Relaxed surfaces of KP6Ga4AlSn (P3m1)

Miller indices refer to the conventional cell with roughly a = 3.9 Å, c = 22.3 Å. A slab's termination, or an adsorbate's site, needn't be the most stable one. Unless it was free, the lattice is the bulk crystal's, which may come from another functional.

A (0001) slab (2 Al, 8 Ga, 2 K, 12 P and 2 Sn atoms), relaxed in r2SCAN with the first 16 atoms held:
26
Lattice="3.8746 0 0 0 6.711 0 0 0 37.7996" pbc="T T F"
P 1.937 1.118 13.231
P 0 4.474 13.231
Ga 0 0 13.983
Ga 1.937 3.355 13.983
P 0 0 16.386
P 1.937 3.355 16.386
Al 0 2.237 17.136
Al 1.937 5.592 17.136
P 0 2.237 19.536
P 1.937 5.592 19.536
Ga 1.937 1.118 20.295
Ga 0 4.474 20.295
P 1.937 1.118 22.685
P 0 4.474 22.685
Ga 0 0 23.445
Ga 1.937 3.355 23.445
K 0 6.657 7.937
P 0 2.25 9.959
P 1.937 5.579 10.034
Ga 1.937 1.145 10.845
Ga 0 4.447 10.841
Sn 1.937 3.324 26.11
Sn 0 0.024 26.158
P 0 4.468 27.342
P 1.937 1.118 27.407
K 1.937 3.419 29.704

A (11-20) slab (6 Al, 24 Ga, 6 K, 36 P and 6 Sn atoms), relaxed in r2SCAN:
78
Lattice="6.711 0 0 0 22.2396 0 0 0 25.2465" pbc="T T F"
K 3.252 0.223 7.203
P 1.09 5.577 7.622
P 3.31 8.65 7.612
P 5.512 11.793 7.612
P 1.009 14.868 7.561
P 1.135 19.694 7.651
P 5.664 2.313 7.76
Sn 3.138 18.331 7.978
Al 5.328 9.561 8.241
Ga 0.84 12.658 8.226
Ga 0.892 3.379 8.313
Ga 3.131 6.429 8.27
Ga 2.968 15.717 8.352
Sn 0.123 18.372 9.543
Al 2.322 9.344 9.637
Ga 0.082 15.686 9.604
K 0.062 22.142 9.554
P 2.327 2.197 9.712
Ga 4.563 3.037 9.713
Ga 0.079 6.215 9.677
Ga 4.546 12.484 9.658
P 4.565 19.582 9.655
P 4.568 5.421 9.771
P 0.079 8.592 9.757
P 2.304 11.721 9.755
P 4.562 14.855 9.775
P 1.188 5.424 11.629
P 3.413 8.59 11.622
P 5.641 11.741 11.64
P 1.164 14.905 11.604
Sn 3.438 18.346 11.632
P 1.176 19.533 11.619
K 3.415 22.102 11.592
P 5.669 2.175 11.661
Ga 1.179 3.032 11.685
Ga 3.423 6.198 11.703
Al 5.654 9.354 11.703
Ga 1.165 12.522 11.69
Ga 3.414 15.663 11.702
Ga 0.067 6.198 13.543
Al 2.298 9.354 13.544
Ga 0.059 15.663 13.545
P 2.313 2.175 13.585
Ga 4.535 3.032 13.561
P 4.543 5.424 13.617
P 0.058 8.59 13.625
P 2.285 11.741 13.606
Ga 4.521 12.522 13.557
P 4.519 14.905 13.643
Sn 0.083 18.346 13.615
P 4.531 19.533 13.628
K 0.06 22.102 13.654
P 5.683 2.197 15.534
Ga 1.207 3.037 15.533
P 1.213 5.421 15.475
P 3.435 8.592 15.49
P 5.659 11.721 15.491
P 1.207 14.855 15.471
Ga 3.434 6.215 15.569
Al 5.677 9.344 15.61
Ga 1.19 12.484 15.589
Ga 3.437 15.686 15.643
P 1.21 19.582 15.591
Sn 3.478 18.372 15.704
K 3.418 22.142 15.692
Ga 4.248 3.379 16.933
Ga 6.323 15.717 16.894
Ga 6.487 6.429 16.977
Al 1.973 9.561 17.006
Ga 4.195 12.658 17.02
Sn 6.494 18.331 17.268
P 2.309 2.313 17.487
P 4.446 5.577 17.624
P 6.666 8.65 17.634
P 2.156 11.793 17.635
P 4.491 19.694 17.596
P 4.364 14.868 17.685
K 6.607 0.223 18.044

A (0001) slab (1 Al, 4 Ga, 1 K, 6 P and 1 Sn atoms), relaxed in r2SCAN with the first 7 atoms held:
13
Lattice="3.8746 0 0 -1.9373 3.3555 0 0 0 35.1473" pbc="T T F"
P 1.937 1.118 13.231
Ga 0 0 13.983
P 0 0 16.386
Al 0 2.237 17.136
P 0 2.237 19.536
Ga 1.937 1.118 20.295
P 1.937 1.118 22.685
K 0 0 7.838
P 0 2.237 10.014
Ga 1.937 1.118 10.869
Ga 0 0 23.455
Sn 0 0 26.13
P 1.937 1.118 27.283

A (01-19) slab (6 Al, 24 Ga, 6 K, 36 P and 6 Sn atoms), relaxed in r2SCAN with the first 30 atoms held:
78
Lattice="3.8746 0 0 -1.9373 37.5047 0 0 0 27.3405" pbc="T T F"
Ga 1.937 6.534 11.485
P 0 10.653 11.551
Ga 1.937 12.005 11.601
P 0 18.834 11.759
K 0 24.009 12.277
P 0 28.939 13.127
Ga 1.937 30.332 13.122
P 0 34.447 13.193
P 1.937 2.415 13.306
Ga 1.937 35.793 13.251
Al 0 3.761 13.365
P 1.937 7.885 13.423
Sn 1.937 19.001 13.419
Ga 0 9.236 13.475
P 1.937 13.355 13.54
Ga 0 14.707 13.591
P 1.937 21.536 13.749
K 1.937 26.711 14.267
P 1.937 31.641 15.117
Ga 0 33.034 15.112
Ga 1.937 0.99 15.241
P 1.937 37.149 15.183
P 0 5.117 15.296
Al 1.937 6.463 15.355
P 0 10.587 15.413
Sn 0 21.703 15.409
Ga 1.937 11.938 15.465
P 0 16.057 15.53
Ga 1.937 17.409 15.581
P 0 24.238 15.739
K 0 15.911 7.269
P 0 12.894 7.808
P 0 29.009 9.025
P 0 23.424 9.061
P 0 34.411 9.146
P 1.937 2.38 9.288
Sn 1.937 13.343 9.308
P 1.937 7.783 9.437
Ga 1.937 24.605 9.51
Ga 1.937 30.107 9.657
P 1.937 16.011 9.768
Al 1.937 35.507 9.774
Ga 0 3.478 9.913
K 1.937 20.975 9.878
Ga 0 8.917 9.999
Ga 0 27.706 11.023
P 1.937 26.301 11.108
P 1.937 31.801 11.244
Ga 0 33.162 11.172
Al 1.937 1.095 11.294
P 1.937 37.241 11.335
Sn 0 16.269 11.38
P 0 5.196 11.481
K 0 29.444 16.234
P 0 34.331 17.091
Ga 1.937 35.699 17.07
P 1.937 2.346 17.194
Ga 0 3.708 17.263
P 1.937 7.842 17.299
Al 0 9.202 17.394
P 1.937 13.317 17.413
Sn 1.937 24.538 17.386
Ga 0 14.665 17.486
P 1.937 18.783 17.526
Ga 0 20.133 17.615
P 1.937 27.037 17.876
Ga 1.937 0.513 18.642
K 1.937 32.526 18.626
Ga 1.937 6.031 18.773
Al 1.937 11.513 18.891
Ga 1.937 16.98 19.003
Ga 1.937 22.459 19.061
P 1.937 36.876 19.181
P 0 4.895 19.338
P 0 10.399 19.446
Sn 0 27.68 19.46
P 0 15.85 19.561
P 0 21.332 19.676

A (11-21) slab (6 Al, 24 Ga, 6 K, 36 P and 6 Sn atoms), relaxed in r2SCAN with the first 28 atoms held:
78
Lattice="6.711 0 0 3.3555 22.3238 0 0 0 27.0325" pbc="T T F"
Sn 3.355 17.8 11.533
P 7.829 19.032 11.64
K 3.355 21.675 11.87
P 2.237 1.581 12.064
Ga 4.474 2.408 12.136
P 4.474 4.781 12.343
Ga 6.711 5.531 12.408
P 6.711 7.925 12.617
Al 2.237 8.672 12.682
P 2.237 11.062 12.89
Ga 4.474 11.818 12.956
P 4.474 14.199 13.164
Ga 6.711 14.957 13.23
Sn 6.711 17.631 13.463
P 4.474 18.864 13.57
K 6.711 21.506 13.8
P 5.592 1.413 13.994
Ga 1.118 2.24 14.066
P 1.118 4.613 14.273
Ga 3.355 5.363 14.338
P 3.355 7.757 14.547
Al 5.592 8.504 14.612
P 5.592 10.894 14.82
Ga 7.829 11.65 14.886
P 7.829 14.031 15.094
Ga 3.355 14.789 15.16
Sn 3.355 17.463 15.393
P 7.829 18.696 15.5
K 6.605 0.074 7.413
P 2.293 1.973 8.206
P 9.154 19.214 8.237
P 4.393 5.299 8.341
P 6.631 8.374 8.603
Ga 4.203 3.051 8.827
P 2.146 11.519 8.874
Ga 6.441 6.104 9.037
P 4.384 14.637 9.131
Al 1.951 9.235 9.282
Sn 6.989 18.089 9.369
Ga 4.189 12.355 9.55
P 4.103 19.336 9.538
K 6.728 21.662 9.732
Ga 6.459 15.442 9.769
P 5.618 1.73 10.107
Ga 1.147 2.569 10.181
P 1.159 4.94 10.429
Ga 3.384 5.74 10.453
P 3.397 8.103 10.697
Al 5.643 8.864 10.691
P 5.63 11.227 10.97
Ga 7.872 11.995 10.979
Ga 3.413 15.128 11.246
P 7.88 14.351 11.253
P 2.256 1.207 15.949
K 3.359 21.182 15.903
Ga 4.487 2.057 16.017
P 4.504 4.431 16.182
Ga 6.731 5.215 16.302
P 6.738 7.581 16.465
Al 2.272 8.334 16.604
P 2.25 10.705 16.735
Ga 4.483 11.488 16.872
P 4.447 13.861 17.025
Ga 6.679 14.637 17.121
Ga 0.825 2.27 17.44
Sn 6.877 17.306 17.445
P 4.503 18.45 17.498
Ga 3.066 5.32 17.755
P 5.602 1.14 17.877
Al 5.274 8.441 18.047
P 1.021 4.404 18.302
Ga 7.489 11.556 18.317
K 6.625 21.231 18.279
Ga 2.866 14.799 18.495
P 3.249 7.476 18.574
P 5.458 10.609 18.844
P 7.633 13.714 19.096
Sn 2.734 17.417 19.166
